Relaxed structures from a DFT study of Ge on Mo's site at the 1/2⟨111⟩ edge dislocation in Mo (Im-3m)

They can include metastable forms and reference structures, such as a clean host or a free molecule. Learned potentials proposed many of the starting structures, and made any amorphous part.

The defect in the dipole's cell (GeMo608), relaxed in PBEsol with the first 428 atoms held:
609
Lattice="39.4671 0 0 0.48 30.9928 -2.5555 0 0 7.6665" pbc="T T T"
Mo 0.737 15.525 -1.279
Mo 19.166 15.548 -1.276
Mo 3.352 15.666 -1.283
Mo 16.553 15.688 -1.271
Mo 5.978 15.79 -1.285
Mo 13.926 15.808 -1.269
Mo 8.623 15.868 -1.281
Mo 11.278 15.875 -1.274
Mo 3.249 20.169 -1.292
Mo 16.651 20.191 -1.264
Mo 5.921 20.255 -1.288
Mo 8.605 20.305 -1.281
Mo 11.294 20.31 -1.274
Mo 13.979 20.27 -1.267
Mo 3.116 24.606 -1.279
Mo 16.776 24.633 -1.279
Mo 5.853 24.684 -1.278
Mo 8.585 24.732 -1.278
Mo 11.314 24.739 -1.277
Mo 14.043 24.704 -1.277
Mo 39.632 28.833 -1.274
Mo 19.711 28.874 -1.284
Mo 2.982 28.958 -1.275
Mo 16.897 29.002 -1.282
Mo 5.782 29.067 -1.276
Mo 8.563 29.141 -1.276
Mo 14.105 29.103 -1.283
Mo 11.332 29.156 -1.281
Mo 7.921 9.15 -0.061
Mo 0.536 0.027 -0.001
Mo 17.433 0.123 -0.001
Mo 3.369 0.162 -0.002
Mo 6.193 0.287 -0.003
Mo 14.602 0.259 -0.001
Mo 8.998 0.365 -0.001
Mo 11.792 0.355 -0.001
Mo 26 4.092 0.002
Mo 28.751 4.053 -0.001
Mo 31.499 4.063 -0.003
Mo 34.255 4.121 -0.004
Mo 23.237 4.174 0.003
Mo 37.024 4.211 -0.005
Mo 0.342 4.321 -0.009
Mo 20.457 4.281 0.006
Mo 3.151 4.448 -0.015
Mo 17.654 4.41 0.012
Mo 6.005 4.602 -0.018
Mo 14.806 4.567 0.015
Mo 11.882 4.737 0
Mo 8.942 4.756 -0.001
Mo 26.061 8.509 -0.007
Mo 28.769 8.474 -0.003
Mo 31.477 8.481 0.001
Mo 34.185 8.527 0.005
Mo 23.36 8.578 -0.009
Mo 36.887 8.604 0.007
Mo 20.668 8.673 -0.008
Mo 39.581 8.703 0.005
Mo 2.783 8.817 0
Mo 17.996 8.785 -0.003
Mo 15.368 8.926 0.015
Mo 5.402 8.957 -0.021
Mo 10.372 9.237 0.008
Mo 36.768 13.08 0.011
Mo 20.845 13.179 -0.012
Mo 39.395 13.207 0.009
Mo 2.541 13.349 0.006
Mo 18.233 13.32 -0.008
Mo 5.145 13.5 0.004
Mo 15.631 13.474 -0.004
Mo 7.76 13.626 0.002
Mo 13.021 13.609 -0.001
Mo 10.391 13.67 0
Mo 2.426 17.883 -0.013
Mo 18.353 17.864 0.012
Mo 5.066 17.995 -0.012
Mo 15.719 17.981 0.014
Mo 7.724 18.072 -0.007
Mo 10.396 18.096 0.002
Mo 13.065 18.064 0.01
Mo 2.286 22.367 -0.008
Mo 15.813 22.448 0.007
Mo 18.508 22.36 0.006
Mo 4.986 22.452 -0.007
Mo 7.693 22.509 -0.004
Mo 10.401 22.529 0.001
Mo 13.109 22.507 0.004
Mo 2.124 26.756 0.004
Mo 18.688 26.756 -0.007
Mo 4.898 26.854 0.002
Mo 7.657 26.924 0.001
Mo 10.407 26.95 0
Mo 13.156 26.926 -0.003
Mo 15.914 26.857 -0.004
Mo 35.763 30.797 -0.001
Mo 21.696 30.924 -0.001
Mo 38.594 30.931 -0.001
Mo 12.836 9.119 0.058
Mo 4.847 6.682 1.25
Mo 7.726 6.818 1.226
Mo 30.587 1.847 1.276
Mo 25.041 1.926 1.281
Mo 27.819 1.855 1.279
Mo 33.362 1.905 1.274
Mo 22.242 2.038 1.281
Mo 36.157 2.006 1.274
Mo 38.969 2.127 1.272
Mo 19.421 2.17 1.283
Mo 2.33 2.26 1.269
Mo 16.58 2.319 1.285
Mo 5.179 2.408 1.269
Mo 8.033 2.543 1.271
Mo 13.721 2.477 1.281
Mo 10.875 2.571 1.279
Mo 25.12 6.316 1.276
Mo 27.85 6.268 1.276
Mo 30.578 6.262 1.276
Mo 33.309 6.298 1.277
Mo 22.385 6.396 1.278
Mo 36.044 6.367 1.277
Mo 19.643 6.496 1.283
Mo 38.785 6.46 1.275
Mo 2.066 6.567 1.267
Mo 16.886 6.612 1.296
Mo 14.068 6.742 1.31
Mo 11.056 6.852 1.3
Mo 27.882 10.699 1.27
Mo 30.571 10.69 1.277
Mo 33.258 10.725 1.284
Mo 22.534 10.842 1.262
Mo 25.2 10.752 1.264
Mo 35.934 10.801 1.29
Mo 38.594 10.906 1.29
Mo 1.764 11.03 1.288
Mo 19.887 10.957 1.265
Mo 17.268 11.093 1.27
Mo 4.369 11.178 1.281
Mo 14.681 11.264 1.281
Mo 6.945 11.353 1.271
Mo 12.107 11.42 1.286
Mo 9.524 11.462 1.274
Mo 20.036 15.499 1.276
Mo 1.608 15.573 1.275
Mo 17.425 15.642 1.284
Mo 4.225 15.71 1.271
Mo 6.857 15.822 1.271
Mo 14.804 15.772 1.287
Mo 9.509 15.879 1.276
Mo 12.163 15.86 1.284
Mo 1.477 20.097 1.264
Mo 4.138 20.201 1.263
Mo 14.872 20.248 1.29
Mo 17.538 20.157 1.291
Mo 6.814 20.276 1.27
Mo 9.502 20.311 1.276
Mo 12.19 20.302 1.284
Mo 1.288 24.542 1.279
Mo 4.029 24.635 1.277
Mo 17.689 24.604 1.276
Mo 6.765 24.704 1.276
Mo 9.495 24.739 1.278
Mo 12.223 24.732 1.278
Mo 14.953 24.684 1.278
Mo 20.653 28.828 1.27
Mo 1.106 28.876 1.282
Mo 3.917 28.997 1.28
Mo 17.833 28.961 1.272
Mo 6.712 29.097 1.28
Mo 12.255 29.145 1.275
Mo 15.033 29.074 1.272
Mo 9.486 29.154 1.278
Mo 37.95 4.246 2.55
Mo 1.275 4.361 2.545
Mo 4.096 4.495 2.539
Mo 6.971 4.659 2.537
Mo 26.964 8.493 2.55
Mo 21.564 8.639 2.547
Mo 24.26 8.552 2.547
Mo 6.254 9.014 2.521
Mo 8.748 9.203 2.507
Mo 21.718 13.135 2.542
Mo 19.102 13.271 2.546
Mo 0.676 17.796 2.544
Mo 3.303 17.923 2.542
Mo 5.95 18.025 2.544
Mo 3.185 22.398 2.547
Mo 5.887 22.475 2.549
Mo 19.617 26.718 2.547
Mo 1.48 0.072 2.554
Mo 18.378 0.075 2.554
Mo 4.312 0.206 2.554
Mo 15.544 0.216 2.554
Mo 7.13 0.321 2.553
Mo 12.727 0.331 2.556
Mo 9.93 0.373 2.554
Mo 24.16 4.143 2.558
Mo 26.917 4.074 2.557
Mo 29.666 4.051 2.554
Mo 32.417 4.078 2.552
Mo 35.176 4.148 2.552
Mo 21.386 4.243 2.561
Mo 18.592 4.365 2.566
Mo 15.761 4.51 2.57
Mo 12.871 4.684 2.567
Mo 9.923 4.78 2.555
Mo 29.671 8.472 2.554
Mo 32.38 8.492 2.558
Mo 35.087 8.55 2.561
Mo 37.787 8.635 2.562
Mo 1.008 8.739 2.56
Mo 18.882 8.746 2.551
Mo 3.665 8.86 2.552
Mo 16.235 8.876 2.562
Mo 13.665 9.045 2.599
Mo 11.18 9.222 2.593
Mo 37.646 13.12 2.566
Mo 0.801 13.253 2.564
Mo 3.409 13.399 2.561
Mo 16.498 13.422 2.551
Mo 6.015 13.547 2.559
Mo 13.892 13.569 2.553
Mo 8.635 13.652 2.557
Mo 11.269 13.661 2.556
Mo 19.227 17.82 2.566
Mo 16.6 17.945 2.569
Mo 13.952 18.041 2.567
Mo 8.614 18.086 2.55
Mo 11.287 18.092 2.56
Mo 16.712 22.421 2.562
Mo 8.596 22.52 2.553
Mo 11.304 22.526 2.557
Mo 14.012 22.491 2.56
Mo 39.732 26.682 2.562
Mo 3.05 26.791 2.558
Mo 16.837 26.826 2.55
Mo 5.819 26.882 2.557
Mo 8.574 26.938 2.556
Mo 11.323 26.948 2.554
Mo 14.074 26.907 2.552
Mo 36.706 30.841 2.555
Mo 22.642 30.876 2.555
Mo 39.539 30.976 2.555
Mo 28.742 1.844 3.833
Mo 25.969 1.896 3.836
Mo 31.511 1.86 3.83
Mo 34.292 1.935 3.829
Mo 23.177 1.997 3.836
Mo 37.092 2.045 3.829
Mo 20.364 2.124 3.837
Mo 0.443 2.17 3.827
Mo 3.277 2.308 3.824
Mo 17.53 2.267 3.84
Mo 14.674 2.425 3.839
Mo 6.132 2.458 3.825
Mo 8.98 2.568 3.826
Mo 11.822 2.555 3.837
Mo 26.031 6.296 3.831
Mo 28.759 6.262 3.831
Mo 31.488 6.269 3.831
Mo 34.22 6.318 3.832
Mo 23.297 6.366 3.832
Mo 36.957 6.397 3.832
Mo 0.233 6.494 3.828
Mo 20.558 6.461 3.835
Mo 2.987 6.605 3.816
Mo 17.809 6.572 3.845
Mo 5.788 6.724 3.801
Mo 8.73 6.847 3.791
Mo 26.093 10.73 3.821
Mo 28.778 10.691 3.827
Mo 31.467 10.697 3.834
Mo 34.152 10.747 3.842
Mo 23.421 10.809 3.817
Mo 36.823 10.834 3.845
Mo 20.767 10.916 3.819
Mo 39.476 10.945 3.845
Mo 18.138 11.045 3.824
Mo 2.636 11.076 3.842
Mo 5.231 11.236 3.833
Mo 15.54 11.203 3.832
Mo 7.805 11.399 3.826
Mo 12.967 11.376 3.841
Mo 10.387 11.468 3.835
Mo 39.334 15.478 3.833
Mo 2.48 15.62 3.828
Mo 18.296 15.595 3.837
Mo 15.679 15.732 3.841
Mo 5.101 15.752 3.825
Mo 7.739 15.848 3.828
Mo 13.045 15.837 3.841
Mo 10.394 15.881 3.835
Mo 2.362 20.134 3.819
Mo 18.423 20.121 3.846
Mo 5.028 20.23 3.821
Mo 15.762 20.221 3.846
Mo 7.709 20.293 3.827
Mo 10.398 20.313 3.834
Mo 13.085 20.288 3.841
Mo 2.202 24.575 3.833
Mo 18.602 24.572 3.83
Mo 4.942 24.661 3.832
Mo 7.675 24.72 3.832
Mo 10.405 24.741 3.833
Mo 13.133 24.72 3.833
Mo 15.864 24.66 3.832
Mo 38.689 28.789 3.839
Mo 2.045 28.918 3.836
Mo 18.771 28.919 3.827
Mo 4.851 29.034 3.835
Mo 15.964 29.04 3.828
Mo 7.638 29.122 3.835
Mo 13.179 29.128 3.829
Mo 10.409 29.159 3.832
Mo 15.018 6.695 3.86
Mo 12.106 6.833 3.881
Mo 19.324 0.027 5.11
Mo 2.425 0.117 5.11
Mo 5.254 0.248 5.109
Mo 16.488 0.17 5.109
Mo 8.065 0.348 5.109
Mo 13.663 0.298 5.111
Mo 10.86 0.369 5.109
Mo 25.081 4.116 5.113
Mo 27.834 4.061 5.111
Mo 30.582 4.054 5.108
Mo 33.335 4.097 5.107
Mo 22.313 4.207 5.115
Mo 36.099 4.179 5.106
Mo 19.526 4.322 5.119
Mo 38.878 4.283 5.103
Mo 2.211 4.403 5.099
Mo 5.047 4.546 5.093
Mo 16.71 4.458 5.126
Mo 13.843 4.626 5.127
Mo 7.948 4.712 5.099
Mo 10.895 4.772 5.108
Mo 25.16 8.528 5.103
Mo 27.866 8.482 5.106
Mo 30.574 8.474 5.11
Mo 33.283 8.508 5.114
Mo 22.462 8.607 5.102
Mo 35.988 8.576 5.117
Mo 19.774 8.708 5.104
Mo 38.685 8.668 5.117
Mo 1.898 8.776 5.114
Mo 17.114 8.829 5.112
Mo 4.54 8.907 5.101
Mo 14.512 8.981 5.139
Mo 7.095 9.082 5.061
Mo 9.574 9.234 5.087
Mo 22.594 13.093 5.096
Mo 19.972 13.224 5.099
Mo 38.521 13.163 5.121
Mo 1.672 13.3 5.119
Mo 4.277 13.45 5.115
Mo 17.365 13.37 5.104
Mo 14.762 13.523 5.107
Mo 6.886 13.59 5.114
Mo 12.146 13.64 5.111
Mo 9.513 13.667 5.112
Mo 1.55 17.84 5.099
Mo 17.478 17.906 5.124
Mo 4.184 17.96 5.098
Mo 14.837 18.013 5.123
Mo 6.836 18.051 5.101
Mo 9.504 18.094 5.109
Mo 12.177 18.081 5.118
Mo 1.388 22.334 5.103
Mo 4.085 22.426 5.103
Mo 17.611 22.392 5.118
Mo 6.79 22.494 5.105
Mo 9.499 22.527 5.11
Mo 12.207 22.519 5.113
Mo 14.913 22.471 5.117
Mo 1.196 26.72 5.116
Mo 3.974 26.824 5.113
Mo 17.761 26.792 5.105
Mo 6.739 26.905 5.112
Mo 9.491 26.947 5.111
Mo 12.239 26.94 5.108
Mo 14.993 26.884 5.107
Mo 23.587 30.829 5.11
Mo 37.65 30.886 5.111
Mo 20.75 30.972 5.11
Mo 12.011 9.179 5.168
Mo 6.746 6.771 6.35
Mo 29.665 1.842 6.388
Mo 26.895 1.872 6.391
Mo 32.435 1.88 6.385
Mo 24.11 1.959 6.391
Mo 35.223 1.969 6.385
Mo 21.304 2.08 6.392
Mo 38.03 2.085 6.383
Mo 1.385 2.214 6.382
Mo 18.477 2.218 6.394
Mo 4.227 2.357 6.38
Mo 15.628 2.372 6.396
Mo 7.084 2.505 6.384
Mo 12.77 2.521 6.391
Mo 9.927 2.575 6.386
Mo 24.209 6.34 6.387
Mo 26.94 6.28 6.386
Mo 29.668 6.26 6.387
Mo 32.398 6.281 6.387
Mo 35.132 6.341 6.387
Mo 21.472 6.427 6.389
Mo 37.871 6.428 6.387
Mo 1.149 6.53 6.381
Mo 18.727 6.533 6.397
Mo 3.913 6.644 6.367
Mo 15.956 6.653 6.412
Mo 13.098 6.794 6.433
Mo 9.837 6.851 6.375
Mo 26.987 10.712 6.378
Mo 29.674 10.688 6.385
Mo 32.363 10.709 6.392
Mo 24.31 10.779 6.374
Mo 35.044 10.772 6.399
Mo 21.649 10.878 6.373
Mo 37.71 10.868 6.401
Mo 0.888 10.987 6.401
Mo 19.011 11 6.377
Mo 3.505 11.125 6.396
Mo 16.403 11.146 6.383
Mo 6.089 11.297 6.385
Mo 13.826 11.325 6.396
Mo 8.665 11.438 6.381
Mo 11.248 11.452 6.396
Mo 29.683 19.529 -1.281
Mo 27.101 19.625 -1.297
Mo 32.264 19.612 -1.263
Mo 24.531 19.796 -1.283
Mo 34.835 19.772 -1.276
Mo 37.432 19.929 -1.286
Mo 21.935 19.954 -1.273
Mo 0.594 20.058 -1.291
Mo 19.305 20.083 -1.266
Mo 27.988 24.158 -1.318
Mo 25.064 24.304 -1.31
Mo 22.268 24.427 -1.295
Mo 37.086 24.398 -1.261
Mo 19.516 24.538 -1.283
Mo 39.84 24.508 -1.275
Mo 28.26 28.44 -1.282
Mo 31.091 28.431 -1.274
Mo 33.941 28.544 -1.275
Mo 25.407 28.569 -1.283
Mo 22.548 28.73 -1.286
Mo 36.797 28.695 -1.271
Mo 31.345 24.147 -1.24
Mo 34.284 24.281 -1.247
Mo 26.401 21.945 -0.071
Mo 28.786 12.908 -0.005
Mo 31.458 12.918 0.002
Mo 26.121 12.96 -0.014
Mo 34.123 12.975 0.01
Mo 23.472 13.055 -0.015
Mo 28.801 17.338 -0.005
Mo 26.187 17.441 -0.001
Mo 31.434 17.356 0
Mo 34.053 17.461 -0.004
Mo 23.575 17.576 0
Mo 36.66 17.607 -0.005
Mo 20.97 17.727 0.007
Mo 39.27 17.75 -0.01
Mo 28.87 21.77 -0.043
Mo 33.8 21.996 0.043
Mo 23.837 22.124 -0.013
Mo 36.4 22.145 0.008
Mo 21.19 22.254 0
Mo 39.065 22.263 -0.007
Mo 30.161 26.206 0.005
Mo 27.23 26.299 -0.009
Mo 33.105 26.35 0.011
Mo 24.32 26.485 -0.016
Mo 35.979 26.509 0.015
Mo 21.484 26.634 -0.013
Mo 38.8 26.642 0.008
Mo 30.145 30.626 -0.001
Mo 27.35 30.666 -0.002
Mo 32.943 30.681 0.001
Mo 24.533 30.781 -0.001
Mo 31.295 21.804 0.085
Mo 26.019 24.252 1.235
Mo 27.909 15.142 1.269
Mo 30.564 15.125 1.277
Mo 25.267 15.228 1.267
Mo 33.212 15.187 1.283
Mo 35.845 15.294 1.283
Mo 22.647 15.357 1.27
Mo 38.462 15.431 1.279
Mo 30.552 19.533 1.283
Mo 27.973 19.592 1.268
Mo 25.388 19.733 1.266
Mo 33.124 19.659 1.289
Mo 35.697 19.831 1.276
Mo 22.804 19.906 1.281
Mo 20.182 20.041 1.287
Mo 38.307 19.973 1.266
Mo 29.059 24.094 1.286
Mo 32.375 24.193 1.314
Mo 35.231 24.32 1.307
Mo 23.19 24.388 1.256
Mo 38.008 24.436 1.287
Mo 20.431 24.504 1.269
Mo 29.203 28.419 1.274
Mo 26.359 28.517 1.272
Mo 32.04 28.456 1.282
Mo 34.895 28.596 1.284
Mo 23.498 28.677 1.27
Mo 37.745 28.743 1.284
Mo 27.007 12.937 2.544
Mo 24.353 13.021 2.54
Mo 37.529 17.656 2.548
Ge 29.685 21.751 2.546
Mo 27.215 21.892 2.472
Mo 24.694 22.068 2.529
Mo 0.488 22.299 2.55
Mo 25.278 26.428 2.537
Mo 22.423 26.588 2.541
Mo 29.677 12.907 2.552
Mo 32.348 12.932 2.561
Mo 35.005 13.01 2.566
Mo 29.68 17.327 2.553
Mo 27.049 17.388 2.55
Mo 32.313 17.377 2.555
Mo 24.442 17.527 2.554
Mo 34.923 17.509 2.552
Mo 21.839 17.678 2.56
Mo 32.154 21.875 2.637
Mo 34.672 22.044 2.581
Mo 22.072 22.215 2.554
Mo 37.291 22.188 2.555
Mo 19.408 22.326 2.56
Mo 28.202 26.247 2.553
Mo 31.139 26.236 2.555
Mo 34.068 26.402 2.574
Mo 36.924 26.556 2.569
Mo 28.284 30.642 2.554
Mo 31.075 30.634 2.556
Mo 25.475 30.737 2.555
Mo 33.88 30.714 2.556
Mo 28.793 15.128 3.828
Mo 31.449 15.137 3.836
Mo 26.148 15.197 3.823
Mo 34.094 15.216 3.839
Mo 23.519 15.31 3.824
Mo 36.718 15.339 3.837
Mo 20.906 15.451 3.829
Mo 28.814 19.538 3.822
Mo 31.392 19.58 3.838
Mo 26.242 19.677 3.818
Mo 33.978 19.713 3.841
Mo 23.669 19.855 3.831
Mo 36.563 19.881 3.827
Mo 21.06 19.998 3.842
Mo 39.185 20.016 3.821
Mo 30.26 24.094 3.816
Mo 26.969 24.208 3.797
Mo 24.119 24.345 3.804
Mo 21.346 24.467 3.822
Mo 38.924 24.474 3.84
Mo 30.148 28.416 3.835
Mo 27.31 28.471 3.828
Mo 32.99 28.497 3.838
Mo 24.452 28.625 3.826
Mo 35.848 28.646 3.84
Mo 21.6 28.78 3.826
Mo 33.324 24.231 3.877
Mo 36.162 24.361 3.854
Mo 28.075 21.817 5.021
Mo 27.896 12.922 5.102
Mo 30.567 12.906 5.11
Mo 25.234 12.984 5.096
Mo 33.235 12.953 5.119
Mo 35.888 13.043 5.122
Mo 30.56 17.335 5.111
Mo 27.927 17.364 5.105
Mo 33.176 17.427 5.107
Mo 25.311 17.478 5.109
Mo 22.707 17.628 5.113
Mo 35.791 17.556 5.106
Mo 38.398 17.704 5.102
Mo 20.1 17.774 5.12
Mo 30.502 21.767 5.139
Mo 25.567 22.019 5.069
Mo 35.527 22.099 5.122
Mo 22.963 22.172 5.102
Mo 38.172 22.227 5.11
Mo 20.297 22.29 5.116
Mo 29.182 26.211 5.105
Mo 32.111 26.282 5.118
Mo 26.239 26.372 5.098
Mo 23.368 26.539 5.095
Mo 35.027 26.456 5.125
Mo 37.865 26.6 5.122
Mo 20.549 26.677 5.1
Mo 29.213 30.629 5.111
Mo 26.413 30.699 5.109
Mo 32.006 30.652 5.112
Mo 34.82 30.754 5.111
Mo 32.969 21.921 5.183
Mo 29.679 15.128 6.385
Mo 27.025 15.159 6.381
Mo 32.334 15.151 6.391
Mo 24.393 15.269 6.378
Mo 34.969 15.255 6.395
Mo 21.776 15.403 6.383
Mo 37.59 15.384 6.392
